Relaxed structures from a DFT study of an N vacancy near the interface of Si4O5N2 on Si(001)

They can include metastable forms and reference structures, such as a clean host or a free molecule. Learned potentials proposed many of the starting structures, and made any amorphous part.

A periodic cell (H6N21O54Si154, charge +1), relaxed in r2SCAN:
235
Lattice="11.5491 0 0 0 11.5491 0 -0.5436 -0.5228 28.8671" pbc="T T T"
O 10.907 7.265 0.155
O 0.4 11.35 0.297
O 3.31 11.326 0.326
Si 9.301 3.839 0.544
Si 10.306 11.423 0.497
O 5.166 6.026 0.589
Si 4.952 11.257 0.629
Si 2.194 3.562 0.658
Si 4.582 7.535 0.652
Si 5.19 3.285 0.819
Si 9.464 7.442 0.994
Si 2.28 7.585 1.008
Si 1.85 11.351 1.119
Si 9.563 1.791 1.806
O 5.55 8.069 1.85
Si 5.477 5.233 2.033
Si 1.798 5.527 2.025
Si 9.556 9.575 1.952
Si 5.487 1.461 2.134
Si 1.84 1.826 2.232
Si 9.387 5.508 2.215
Si 5.537 9.662 2.29
Si 1.822 9.419 2.374
Si 7.586 1.717 3.26
Si 11.354 1.856 3.409
Si 7.398 5.592 3.411
Si 11.406 5.557 3.425
Si 7.621 9.644 3.389
Si 3.655 5.558 3.505
Si 11.341 9.447 3.509
Si 3.699 1.721 3.63
Si 3.689 9.562 3.74
Si 7.498 3.642 4.734
Si 7.501 7.598 4.703
Si 7.584 -0.073 4.816
Si 11.357 7.493 4.814
Si 11.363 11.442 4.779
Si 3.7 3.682 4.914
Si 11.379 3.699 4.857
Si 3.7 7.508 4.876
Si 3.642 11.443 5.052
Si 9.408 7.523 6.138
Si 1.746 3.676 6.235
Si 5.644 3.664 6.216
Si 9.416 3.693 6.162
Si 1.738 7.524 6.191
Si 5.641 7.544 6.188
Si 5.658 11.419 6.222
Si 9.478 11.436 6.191
Si 1.667 11.428 6.252
Si 9.419 5.619 7.542
Si 1.71 9.468 7.537
Si 9.444 9.471 7.509
Si 1.723 1.774 7.611
Si 5.625 1.759 7.596
Si 9.455 1.785 7.57
Si 1.746 5.616 7.583
Si 5.646 5.613 7.559
Si 5.617 9.473 7.553
Si 3.677 1.746 8.923
Si 7.537 1.751 8.944
Si 3.696 5.612 8.929
Si 11.353 5.618 8.929
Si 3.649 9.489 8.878
Si 7.539 9.482 8.91
Si 11.357 9.477 8.904
Si 11.365 1.77 8.958
Si 7.534 5.616 8.953
Si -0.175 -0.169 10.312
Si 3.658 -0.169 10.291
Si 7.525 -0.168 10.322
Si -0.177 3.682 10.3
Si 3.678 3.654 10.286
Si 7.523 3.668 10.285
Si -0.173 7.577 10.27
Si 3.66 7.583 10.255
Si 7.53 7.572 10.277
Si 9.439 3.621 11.628
Si 5.604 3.661 11.647
Si 5.584 7.647 11.608
Si 9.462 7.594 11.623
Si 1.759 -0.171 11.692
Si 5.567 -0.159 11.667
Si 9.457 -0.163 11.684
Si 1.753 3.635 11.662
Si 1.746 7.55 11.655
Si 9.485 5.6 12.836
Si 5.529 5.681 12.848
Si 1.752 5.58 12.969
Si 1.718 1.731 13.103
Si 5.58 1.739 13.055
Si 9.443 1.739 13.078
Si 1.81 9.458 13.073
Si 5.603 9.517 13.099
Si 9.45 9.481 13.066
Si 7.518 5.729 14.029
Si -0.222 5.417 14.258
Si 3.691 5.67 14.316
Si 7.51 1.685 14.44
Si 3.668 1.808 14.442
Si -0.148 9.413 14.384
Si -0.224 1.657 14.512
Si 3.711 9.47 14.529
Si 7.547 9.617 14.489
Si 7.347 3.838 15.319
Si -0.086 7.367 15.515
Si 7.475 7.542 15.537
Si 3.732 -0.092 15.824
Si 3.615 3.803 15.751
Si -0.263 3.605 15.86
Si 3.724 7.485 15.87
Si -0.231 11.218 15.892
Si 7.636 -0.111 16.116
Si 9.462 7.063 16.613
Si 9.085 3.881 16.787
Si 5.623 4.444 16.804
Si 5.761 6.798 16.938
Si 1.734 0.164 17.025
H 1.679 1.662 17.01
Si 1.694 6.877 16.954
Si 1.709 4.369 17.064
Si 5.581 -0.026 17.318
N 9.296 5.507 17.414
Si 9.654 11.164 17.654
O 8.359 2.805 17.858
O 5.364 10.12 18.204
O 9.725 7.733 18.328
O 1.353 7.852 18.251
N 5.671 1.362 18.442
O 6.055 3.977 18.354
O 1.971 3.699 18.545
O 6.307 7.012 18.48
Si 6.917 2.627 18.629
O 10.141 0.84 18.677
Si 9.714 6.09 18.927
Si 9.398 9.168 19.276
Si 1.852 -0.033 19.352
O 11.173 5.653 19.418
Si 4.438 9.968 19.549
N 3.567 -0.079 19.608
O 3.441 8.682 19.553
Si 1.838 8.397 19.693
Si 4.539 1.348 19.799
Si 7.159 7.187 19.842
N 1.01 1.486 19.941
N 7.827 8.805 19.87
Si 1.892 3.042 20.027
N 1.214 10.011 20.048
Si 10.844 1.255 20.104
N 8.53 6.084 20.1
O 7.373 2.39 20.15
N 3.453 2.532 20.577
O 10.405 9.054 20.598
O 1.405 7.145 20.713
O 7.582 -0.225 20.795
Si 0.464 5.769 20.826
O 5.441 9.748 20.797
O 10.116 2.475 20.882
O 1.273 4.32 20.934
H 6.191 7.025 20.921
Si 7.046 9.813 21.027
O 10.643 -0.018 21.075
Si -0.055 10.169 21.197
Si 7.03 1.243 21.262
N 5.352 1.179 21.356
Si 9.029 5.716 21.719
N 10.757 5.932 22.016
H 2.883 0.52 22.084
Si 3.854 1.617 22.084
O 8.641 4.206 22.13
Si 9.24 2.713 22.257
O 7.97 1.715 22.487
O 8.074 6.721 22.538
O 7.377 9.283 22.529
O 0.603 10.244 22.678
O 5.633 7.507 23.347
Si 7.227 7.859 23.304
O 10.164 2.514 23.556
O 3.924 2.053 23.65
Si 10.962 6.188 23.722
H 1.159 4.655 23.772
O 10.813 7.767 24.085
Si 1.016 10.871 24.158
H 7.056 4.404 24.31
N 0.857 5.468 24.294
O 3.22 8.127 24.342
O 2.513 -0.067 24.374
O 9.625 5.557 24.414
O 0.031 0.552 24.5
Si 4.705 7.55 24.681
Si 3.575 1.044 24.926
Si 10.501 1.681 24.904
N 7.834 7.78 24.901
N 7.098 4.974 25.143
N 0.875 9.507 25.17
O 4.601 6.053 25.342
Si 8.373 6.106 25.298
O 4.914 0.282 25.42
Si 10.906 8.77 25.37
O 9.787 9.927 25.439
O 9.229 0.939 25.58
Si 2.196 8.514 25.562
N 5.381 8.642 25.823
O -0.48 2.764 25.949
Si 1.342 5.551 25.956
Si 7.063 8.856 26.032
N 7.276 10.578 26.018
O 3.023 1.956 26.14
Si 5.722 5.163 26.148
O 1.799 7.079 26.203
Si 8.904 11.042 26.241
O 2.471 4.474 26.38
Si 5.933 -0.062 26.656
O 10.878 7.917 26.735
O 2.962 9.376 26.681
N 5.09 3.692 26.782
N 8.863 6.165 26.92
Si 3.398 3.298 27.012
N -0.007 5.247 26.99
Si 4.464 9.112 27.184
O 6.493 1.322 27.291
Si -0.392 3.601 27.328
O 6.288 6.055 27.392
Si 10.452 6.502 27.418
O 7.466 8.395 27.542
O 9.23 11.043 27.832
Si 6.071 2.773 27.922
Si 7.623 6.804 27.934
N 5.107 10.555 27.885
O 0.71 2.837 28.213
O 4.401 7.896 28.229
O 9.856 3.555 28.251
O 7.411 3.475 28.49
H 1.206 7.3 28.523
N 3.184 2.999 28.726

A periodic cell (H6N21O54Si154, net moment 1 μB), relaxed in r2SCAN:
235
Lattice="11.5491 0 0 0 11.5491 0 -0.5436 -0.5228 28.8671" pbc="T T T"
O 10.911 7.304 0.148
O 0.404 11.349 0.294
O 3.311 11.326 0.325
Si 10.309 11.418 0.491
Si 2.193 3.564 0.648
Si 9.303 3.849 0.568
O 5.156 6.029 0.588
Si 4.575 7.539 0.648
Si 4.954 11.26 0.627
Si 5.197 3.29 0.827
Si 9.471 7.451 0.998
Si 2.276 7.587 1.011
Si 1.852 11.351 1.117
Si 9.565 1.789 1.802
O 5.558 8.074 1.834
Si 5.477 5.242 2.034
Si 1.795 5.526 2.02
Si 9.559 9.58 1.954
Si 5.491 1.462 2.133
Si 1.84 1.829 2.224
Si 9.386 5.52 2.226
Si 5.541 9.664 2.284
Si 1.824 9.421 2.374
Si 7.591 1.718 3.257
Si 11.356 1.855 3.404
Si 7.397 5.603 3.413
Si 11.409 5.557 3.428
Si 7.624 9.648 3.384
Si 3.653 5.558 3.502
Si 11.344 9.449 3.507
Si 3.699 1.722 3.624
Si 3.695 9.563 3.735
Si 7.504 3.645 4.729
Si 7.505 7.606 4.702
Si 7.591 -0.071 4.81
Si 11.363 7.496 4.811
Si 11.368 11.441 4.773
Si 3.705 3.682 4.91
Si 11.384 3.697 4.854
Si 3.704 7.51 4.871
Si 3.646 11.444 5.045
Si 9.414 7.525 6.133
Si 1.752 3.673 6.232
Si 5.651 3.663 6.209
Si 9.421 3.692 6.158
Si 1.743 7.528 6.188
Si 5.647 7.548 6.181
Si 1.671 11.425 6.244
Si 5.666 11.418 6.211
Si 9.485 11.434 6.185
Si 5.656 5.616 7.546
Si 9.427 5.62 7.536
Si 1.719 9.47 7.535
Si 5.626 9.475 7.545
Si 9.454 9.472 7.504
Si 1.729 1.766 7.604
Si 5.637 1.754 7.584
Si 9.463 1.782 7.563
Si 1.753 5.618 7.575
Si 3.688 1.729 8.904
Si 7.548 1.747 8.936
Si 3.708 5.617 8.912
Si 7.542 5.618 8.943
Si 11.361 5.62 8.923
Si 3.662 9.489 8.87
Si 7.548 9.482 8.903
Si 11.365 9.476 8.901
Si 11.372 1.767 8.953
Si 3.69 3.646 10.24
Si 3.672 7.585 10.246
Si -0.166 -0.172 10.311
Si 3.684 -0.177 10.29
Si 7.54 -0.171 10.316
Si -0.168 3.682 10.289
Si 7.534 3.667 10.268
Si -0.165 7.577 10.268
Si 7.543 7.573 10.269
Si 1.784 3.639 11.619
Si 5.601 3.646 11.603
Si 9.447 3.636 11.617
Si 1.76 7.544 11.643
Si 5.596 7.643 11.597
Si 9.47 7.592 11.622
Si 1.778 -0.184 11.68
Si 5.595 -0.171 11.676
Si 9.465 -0.165 11.687
Si 9.48 5.606 12.842
Si 5.524 5.655 12.794
Si 1.764 5.566 12.939
Si 5.604 1.75 13.038
Si 1.757 1.741 13.051
Si 9.45 1.752 13.062
Si 1.818 9.447 13.069
Si 5.645 9.498 13.111
Si 9.457 9.477 13.074
Si 7.487 5.735 14
Si -0.215 5.445 14.249
Si 3.708 5.663 14.27
Si -0.175 1.696 14.437
Si 7.519 1.728 14.441
Si 3.69 1.797 14.42
Si -0.139 9.424 14.39
Si 3.733 9.452 14.512
Si 7.579 9.591 14.537
Si 7.397 3.883 15.353
Si -0.05 7.38 15.521
Si 7.524 7.48 15.558
Si 3.642 3.803 15.704
Si -0.192 -0.248 15.815
Si 3.745 -0.11 15.806
Si -0.247 3.607 15.821
Si 3.771 7.46 15.84
Si 7.63 -0.06 16.099
Si 9.511 6.646 16.353
Si 5.63 4.43 16.804
Si 9.132 3.852 16.856
Si 5.794 6.773 16.941
Si 1.736 6.879 16.912
Si 1.751 0.159 17.006
H 1.735 1.657 17.014
Si 1.738 4.357 17.009
Si 5.566 -0.052 17.326
Si 9.69 -0.125 17.513
N 9.517 5.4 17.591
O 8.304 2.753 17.834
O 1.394 7.886 18.174
O 5.316 10.103 18.22
N 5.627 1.337 18.447
O 6.023 3.946 18.362
O 2.046 3.655 18.47
O 6.31 6.975 18.491
O 9.588 10.126 18.499
O 10.189 1.056 18.569
Si 6.882 2.592 18.631
O 10.061 7.648 18.783
Si 9.931 6.038 19.122
Si 1.81 -0.05 19.34
N 3.523 -0.102 19.636
O 3.362 8.678 19.606
Si 9.457 8.931 19.578
Si 4.389 9.937 19.569
Si 1.746 8.397 19.662
Si 4.5 1.328 19.803
N 1.006 1.495 19.909
Si 7.169 7.029 19.866
Si 1.876 3.041 19.963
N 7.829 8.64 20.008
N 1.117 10.009 20.038
Si 10.834 1.329 20.051
O 7.36 2.323 20.142
N 8.529 5.924 20.12
N 3.429 2.542 20.577
O 1.228 7.12 20.601
Si 0.236 5.747 20.66
O 7.519 -0.309 20.789
O 1.128 4.323 20.75
O 5.404 9.671 20.8
O 10.097 2.526 20.872
H 6.167 6.794 20.906
O 10.609 0.048 21
O 10.335 9.103 20.964
Si 7.007 9.724 21.05
Si 7.006 1.172 21.25
Si -0.088 10.251 21.253
N 5.321 1.162 21.358
Si 8.965 5.629 21.752
N 10.694 5.86 22.024
H 2.838 0.555 22.111
Si 3.831 1.631 22.085
O 8.57 4.14 22.247
Si 9.219 2.662 22.261
O 7.975 1.624 22.463
O 8.041 6.668 22.575
O 7.312 9.262 22.585
O 0.622 10.422 22.698
Si 7.205 7.821 23.323
O 5.614 7.452 23.367
O 10.168 2.431 23.54
H 1.455 5.025 23.649
O 3.93 2.073 23.654
Si 10.95 6.174 23.706
O 10.784 7.77 24.034
Si 1.034 10.916 24.207
H 7.065 4.395 24.329
N 0.845 5.478 24.315
O 3.209 8.098 24.349
O 2.541 -0.058 24.415
O 9.648 5.552 24.469
O 0.071 0.577 24.656
Si 4.693 7.528 24.696
Si 3.595 1.069 24.934
Si 10.483 1.682 24.935
N 7.821 7.761 24.921
N 0.873 9.494 25.141
N 7.103 4.963 25.164
Si 8.375 6.098 25.317
Si 10.895 8.764 25.319
O 4.939 0.314 25.426
O 4.594 6.038 25.371
O 9.782 9.928 25.409
O 9.204 0.933 25.59
Si 2.188 8.512 25.565
N 5.369 8.636 25.824
O 10.98 2.808 25.968
Si 1.345 5.564 25.968
Si 7.052 8.845 26.039
N 7.272 10.565 26.026
O 3.032 1.971 26.15
Si 5.729 5.156 26.165
O 1.822 7.086 26.245
Si 8.902 11.026 26.232
O 2.479 4.491 26.399
Si 5.942 -0.06 26.663
O 10.867 7.914 26.689
O 2.954 9.4 26.665
N 5.098 3.684 26.796
N 8.857 6.163 26.942
Si 3.403 3.309 27.023
N -0.007 5.267 26.993
Si 4.45 9.121 27.178
O 6.508 1.313 27.317
Si -0.399 3.628 27.341
O 6.284 6.05 27.413
Si 10.448 6.52 27.412
O 7.449 8.393 27.555
O 9.24 11.015 27.823
Si 6.083 2.768 27.933
Si 7.618 6.805 27.95
N 5.103 10.556 27.882
O 0.728 2.846 28.184
O 4.375 7.904 28.223
O 9.893 3.606 28.324
O 7.433 3.47 28.482
H 1.205 7.309 28.527
N 3.191 3.001 28.735

A periodic cell (H6N21O54Si154, charge +1), relaxed in HSE06:
235
Lattice="11.5491 0 0 0 11.5491 0 -0.5436 -0.5228 28.8671" pbc="T T T"
O 10.909 7.254 0.151
O 0.393 11.349 0.322
O 3.304 11.318 0.343
Si 10.302 11.421 0.517
Si 9.303 3.827 0.552
O 5.166 6.032 0.61
Si 4.944 11.252 0.635
Si 2.195 3.567 0.663
Si 4.581 7.538 0.675
Si 5.178 3.293 0.823
Si 9.47 7.437 0.989
Si 2.28 7.581 1.035
Si 1.846 11.349 1.134
Si 9.567 1.788 1.825
O 5.549 8.072 1.87
Si 5.472 5.235 2.048
Si 1.803 5.522 2.045
Si 9.559 9.568 1.963
Si 5.481 1.464 2.134
Si 1.845 1.828 2.239
Si 9.387 5.505 2.216
Si 5.534 9.664 2.303
Si 1.82 9.419 2.391
Si 7.583 1.715 3.265
Si 11.359 1.857 3.419
Si 7.4 5.589 3.419
Si 11.404 5.553 3.433
Si 7.623 9.642 3.396
Si 3.655 5.558 3.521
Si 11.339 9.445 3.523
Si 3.701 1.721 3.638
Si 3.689 9.563 3.753
Si 7.499 3.638 4.74
Si 7.502 7.597 4.709
Si 7.585 -0.073 4.82
Si 11.357 7.489 4.822
Si 11.364 11.442 4.785
Si 3.704 3.68 4.924
Si 11.38 3.699 4.866
Si 3.701 7.509 4.887
Si 3.643 11.446 5.061
Si 9.408 7.521 6.143
Si 9.479 -0.113 6.195
Si 1.748 3.676 6.241
Si 5.648 3.662 6.223
Si 9.416 3.691 6.167
Si 1.738 7.523 6.198
Si 5.644 7.544 6.195
Si 5.661 11.418 6.226
Si 1.667 11.427 6.258
Si 9.42 5.617 7.546
Si 1.712 9.468 7.541
Si 9.446 9.471 7.511
Si 1.724 1.773 7.615
Si 5.628 1.758 7.601
Si 9.456 1.784 7.574
Si 1.748 5.615 7.589
Si 5.648 5.612 7.563
Si 5.62 9.474 7.557
Si 3.679 1.744 8.925
Si 7.54 1.749 8.948
Si 3.698 5.612 8.932
Si 11.354 5.618 8.932
Si 3.651 9.489 8.879
Si 7.541 9.482 8.912
Si 11.358 9.478 8.905
Si 11.366 1.77 8.961
Si 7.536 5.615 8.956
Si -0.173 -0.17 10.313
Si 3.66 -0.17 10.292
Si 7.528 -0.169 10.323
Si -0.175 3.681 10.3
Si 3.68 3.653 10.286
Si 7.525 3.667 10.285
Si -0.171 7.578 10.269
Si 3.661 7.584 10.255
Si 7.533 7.572 10.277
Si 9.441 3.621 11.627
Si 5.606 3.658 11.644
Si 5.585 7.648 11.606
Si 9.464 7.596 11.621
Si 1.76 -0.171 11.692
Si 5.57 -0.16 11.666
Si 9.46 -0.163 11.685
Si 1.756 3.635 11.661
Si 1.747 7.551 11.653
Si 9.49 5.601 12.83
Si 5.531 5.679 12.837
Si 1.755 5.581 12.964
Si 1.719 1.732 13.1
Si 5.584 1.739 13.052
Si 9.446 1.74 13.076
Si 1.811 9.458 13.071
Si 5.605 9.517 13.098
Si 9.451 9.481 13.066
Si 7.519 5.729 14.016
Si -0.218 5.42 14.252
Si 3.696 5.669 14.305
Si 7.513 1.684 14.437
Si 3.671 1.808 14.436
Si -0.146 9.414 14.382
Si -0.222 1.66 14.509
Si 3.713 9.468 14.524
Si 7.548 9.618 14.487
Si 7.351 3.842 15.308
Si -0.08 7.367 15.512
Si 7.48 7.535 15.523
Si 3.617 3.805 15.738
Si 3.73 -0.092 15.816
Si -0.263 3.612 15.851
Si 3.734 7.478 15.856
Si -0.231 11.222 15.885
Si 7.633 -0.108 16.112
Si 9.465 7.058 16.608
Si 9.084 3.888 16.78
Si 5.625 4.447 16.788
Si 5.771 6.796 16.93
Si 1.708 6.873 16.942
Si 1.733 0.179 17.013
H 1.673 1.678 16.977
Si 1.713 4.369 17.052
Si 5.573 -0.019 17.315
N 9.3 5.509 17.415
Si 9.653 11.169 17.645
O 8.349 2.807 17.838
O 1.385 7.844 18.241
O 5.358 10.133 18.201
O 6.048 3.974 18.335
O 9.714 7.74 18.314
N 5.663 1.37 18.431
O 1.969 3.704 18.533
O 6.321 7.018 18.468
Si 6.911 2.629 18.614
O 10.141 0.838 18.672
Si 9.712 6.103 18.925
Si 1.853 -0.023 19.341
Si 9.398 9.179 19.262
O 11.168 5.673 19.418
Si 4.438 9.982 19.547
N 3.566 -0.068 19.598
O 3.449 8.693 19.558
Si 1.849 8.401 19.684
Si 4.536 1.359 19.789
Si 7.164 7.202 19.833
N 1.009 1.493 19.927
N 7.83 8.82 19.862
Si 1.889 3.051 20.016
N 1.221 10.015 20.032
Si 10.847 1.254 20.096
O 7.372 2.387 20.13
N 8.533 6.102 20.101
N 3.447 2.537 20.569
O 10.413 9.067 20.571
O 1.408 7.155 20.705
O 7.579 -0.22 20.81
Si 0.464 5.783 20.82
O 5.444 9.762 20.791
O 10.118 2.461 20.889
O 1.27 4.332 20.917
H 6.189 7.044 20.91
Si 7.045 9.818 21.026
O 10.656 -0.02 21.062
Si -0.045 10.17 21.182
N 5.348 1.194 21.339
Si 7.024 1.253 21.251
Si 9.033 5.726 21.718
N 10.761 5.95 22.014
H 2.885 0.518 22.072
Si 3.852 1.619 22.073
O 8.664 4.21 22.116
Si 9.24 2.711 22.257
O 7.954 1.736 22.476
O 8.062 6.715 22.536
O 7.369 9.273 22.521
O 0.606 10.244 22.666
O 5.624 7.508 23.349
Si 7.216 7.854 23.3
O 3.93 2.045 23.64
O 10.144 2.495 23.565
Si 10.958 6.195 23.722
H 1.173 4.679 23.753
O 10.805 7.768 24.098
Si 1.013 10.867 24.149
H 7.06 4.396 24.321
N 0.846 5.467 24.294
O 3.222 8.114 24.349
O 2.502 -0.055 24.364
O 9.616 5.565 24.4
O 0.018 0.536 24.498
Si 4.706 7.544 24.688
Si 3.575 1.043 24.918
Si 10.491 1.663 24.912
N 7.82 7.778 24.898
N 7.102 4.973 25.147
N 0.878 9.5 25.16
O 4.614 6.05 25.347
Si 8.37 6.111 25.291
O 4.902 0.267 25.419
Si 10.91 8.766 25.382
O 9.783 9.912 25.474
O 9.228 0.919 25.594
Si 2.194 8.502 25.563
N 5.374 8.636 25.833
O -0.489 2.742 25.961
Si 1.337 5.542 25.953
Si 7.055 8.851 26.036
N 7.269 10.572 26.033
O 3.038 1.962 26.131
Si 5.731 5.161 26.154
O 1.796 7.068 26.201
Si 8.899 11.03 26.265
O 2.469 4.469 26.373
Si 5.917 -0.071 26.659
O 10.898 7.907 26.741
O 2.956 9.357 26.686
N 5.093 3.695 26.79
N 8.87 6.174 26.909
Si 3.4 3.301 27.01
N -0.012 5.235 26.984
Si 4.456 9.103 27.195
O 6.462 1.315 27.294
Si -0.4 3.591 27.331
O 6.3 6.046 27.4
Si 10.457 6.497 27.416
O 7.464 8.388 27.54
Si 6.062 2.766 27.929
Si 7.633 6.803 27.928
N 5.093 10.547 27.891
O 9.221 11.039 27.855
O 0.7 2.844 28.23
O 9.849 3.551 28.254
O 4.394 7.9 28.252
O 7.409 3.44 28.508
H 1.212 7.28 28.545
N 3.179 3.006 28.723

A periodic cell (H6N21O54Si154, net moment 1 μB), relaxed in HSE06:
235
Lattice="11.5491 0 0 0 11.5491 0 -0.5436 -0.5228 28.8671" pbc="T T T"
O 10.913 7.265 0.151
O 3.305 11.32 0.338
O 0.395 11.351 0.323
Si 10.303 11.415 0.516
Si 9.304 3.83 0.565
O 5.162 6.031 0.612
Si 4.945 11.248 0.628
Si 2.198 3.566 0.658
Si 4.582 7.538 0.675
Si 5.183 3.293 0.826
Si 9.473 7.439 0.987
Si 2.28 7.585 1.031
Si 1.849 11.351 1.132
Si 9.565 1.786 1.823
O 5.546 8.072 1.872
Si 1.8 5.525 2.038
Si 9.557 9.568 1.962
Si 5.48 1.461 2.132
Si 5.47 5.237 2.051
Si 1.844 1.831 2.236
Si 9.383 5.512 2.222
Si 5.532 9.666 2.301
Si 1.82 9.422 2.389
Si 7.581 1.719 3.264
Si 11.357 1.86 3.416
Si 7.396 5.599 3.422
Si 11.403 5.559 3.432
Si 7.62 9.648 3.393
Si 3.65 5.563 3.52
Si 11.338 9.449 3.519
Si 3.699 1.725 3.636
Si 3.687 9.569 3.752
Si 7.495 3.645 4.737
Si 7.497 7.607 4.709
Si 7.581 -0.068 4.818
Si 11.354 7.496 4.821
Si 11.358 11.446 4.781
Si 3.698 3.685 4.922
Si 11.375 3.703 4.862
Si 3.696 7.516 4.886
Si 3.637 11.451 5.06
Si 9.403 7.532 6.143
Si 9.473 -0.105 6.193
Si 1.741 3.683 6.237
Si 5.643 3.671 6.219
Si 9.411 3.699 6.165
Si 1.732 7.534 6.197
Si 5.639 7.556 6.193
Si 5.657 11.426 6.223
Si 1.657 11.433 6.253
Si 9.413 5.627 7.543
Si 1.703 9.479 7.542
Si 9.438 9.481 7.513
Si 1.709 1.778 7.607
Si 5.622 1.766 7.596
Si 9.448 1.793 7.571
Si 1.74 5.624 7.583
Si 5.644 5.624 7.556
Si 5.612 9.486 7.558
Si 3.664 1.749 8.906
Si 7.533 1.762 8.946
Si 3.693 5.625 8.919
Si 11.347 5.631 8.928
Si 3.642 9.506 8.879
Si 7.533 9.496 8.915
Si 11.349 9.49 8.909
Si 11.355 1.782 8.96
Si 7.529 5.629 8.952
Si 3.651 7.596 10.245
Si -0.184 -0.154 10.317
Si 3.652 -0.15 10.293
Si 7.52 -0.152 10.327
Si -0.186 3.696 10.297
Si 3.666 3.659 10.253
Si 7.516 3.683 10.281
Si -0.183 7.588 10.272
Si 7.524 7.584 10.278
Si 1.757 3.66 11.638
Si 5.579 3.655 11.614
Si 9.431 3.65 11.627
Si 1.742 7.564 11.647
Si 9.453 7.61 11.626
Si 5.57 7.656 11.597
Si 1.752 -0.151 11.694
Si 5.562 -0.141 11.67
Si 9.45 -0.143 11.693
Si 9.461 5.623 12.847
Si 5.479 5.667 12.796
Si 1.735 5.594 12.957
Si 1.725 1.773 13.082
Si 5.587 1.764 13.058
Si 9.439 1.772 13.075
Si 1.804 9.47 13.064
Si 5.597 9.527 13.088
Si 9.44 9.497 13.07
Si 7.448 5.73 13.976
Si -0.231 5.476 14.261
Si 3.672 5.676 14.299
Si 3.668 1.822 14.436
Si -0.147 9.444 14.377
Si -0.209 1.746 14.483
Si 7.515 1.728 14.454
Si 3.706 9.468 14.519
Si 7.529 9.626 14.483
Si 7.359 3.89 15.341
Si -0.127 7.411 15.533
Si 7.413 7.519 15.465
Si 3.603 3.817 15.74
Si -0.176 -0.235 15.805
Si 3.744 -0.089 15.809
Si -0.289 3.68 15.868
Si 3.708 7.478 15.86
Si 7.648 -0.086 16.095
Si 9.374 7.111 16.543
Si 5.606 4.45 16.802
Si 9.074 4.008 16.853
Si 5.747 6.798 16.939
Si 1.668 6.888 16.944
Si 1.758 0.174 17.017
H 1.729 1.674 17.025
Si 1.7 4.383 17.059
Si 5.59 -0.028 17.304
Si 9.735 -0.269 17.519
N 9.297 5.625 17.481
O 8.334 2.868 17.85
O 5.364 10.117 18.178
O 1.36 7.834 18.263
N 5.666 1.355 18.425
O 6.007 3.959 18.352
O 9.757 9.886 18.385
O 1.969 3.689 18.529
O 6.266 7.003 18.486
O 10.162 0.91 18.603
Si 6.905 2.632 18.622
Si 9.745 6.321 18.974
Si 1.855 -0.07 19.353
O 11.171 5.654 19.412
O 3.446 8.663 19.543
Si 9.533 8.683 19.48
Si 4.453 9.939 19.529
N 3.574 -0.111 19.6
Si 1.847 8.369 19.706
Si 4.54 1.32 19.781
N 1.021 1.459 19.925
Si 7.126 7.062 19.864
Si 1.893 3.021 20.008
N 7.869 8.64 19.962
Si 10.85 1.229 20.06
O 7.379 2.336 20.127
N 8.488 5.953 20.09
N 1.221 9.978 20.066
N 3.456 2.503 20.562
O 1.428 7.11 20.721
O 7.575 -0.293 20.781
Si 0.459 5.745 20.802
O 10.459 8.948 20.847
O 5.473 9.684 20.754
O 10.128 2.421 20.889
O 1.276 4.295 20.918
H 6.132 6.856 20.918
O 10.64 -0.069 20.987
Si 7.078 9.733 21.01
Si 7.037 1.18 21.23
Si -0.042 10.147 21.224
N 5.356 1.15 21.332
Si 9.015 5.647 21.696
N 10.75 5.891 22.008
H 2.892 0.497 22.087
Si 3.866 1.592 22.063
O 8.657 4.145 22.171
Si 9.245 2.649 22.252
O 7.974 1.651 22.459
O 7.359 9.245 22.543
O 8.075 6.656 22.553
O 0.627 10.331 22.693
Si 7.232 7.813 23.292
O 5.637 7.462 23.357
O 3.95 2.033 23.632
O 10.157 2.431 23.56
H 1.236 4.717 23.725
Si 10.956 6.171 23.703
O 10.813 7.75 24.082
Si 1.035 10.88 24.183
H 7.07 4.388 24.324
N 0.85 5.457 24.295
O 3.232 8.092 24.349
O 2.532 -0.065 24.394
O 9.641 5.544 24.432
O 0.058 0.541 24.6
Si 4.717 7.522 24.687
Si 3.601 1.044 24.917
Si 10.494 1.654 24.933
N 7.83 7.755 24.899
N 7.115 4.954 25.158
N 0.89 9.484 25.157
Si 8.383 6.095 25.295
O 4.931 0.274 25.422
O 4.621 6.033 25.36
Si 10.919 8.75 25.36
O 9.794 9.9 25.463
O 9.227 0.907 25.608
Si 2.204 8.487 25.559
N 5.383 8.622 25.829
Si 1.341 5.535 25.949
O 11.022 2.761 25.972
Si 7.065 8.834 26.026
N 7.279 10.556 26.034
O 3.057 1.96 26.131
Si 5.745 5.149 26.16
O 1.808 7.057 26.209
Si 8.909 11.01 26.261
O 2.475 4.463 26.375
Si 5.934 -0.081 26.662
O 10.9 7.9 26.727
O 2.966 9.346 26.681
N 5.103 3.683 26.797
N 8.875 6.161 26.919
Si 3.409 3.297 27.01
N -0.001 5.237 26.993
Si 4.466 9.093 27.188
O 6.477 1.301 27.313
Si -0.4 3.599 27.341
O 6.306 6.032 27.411
Si 10.462 6.496 27.414
O 7.467 8.378 27.537
Si 6.072 2.756 27.935
Si 7.639 6.795 27.928
N 5.1 10.539 27.888
O 9.227 11.015 27.853
O 0.709 2.838 28.22
O 9.87 3.572 28.292
O 4.404 7.895 28.252
O 7.42 3.434 28.506
H 1.215 7.291 28.542
N 3.185 3.004 28.725
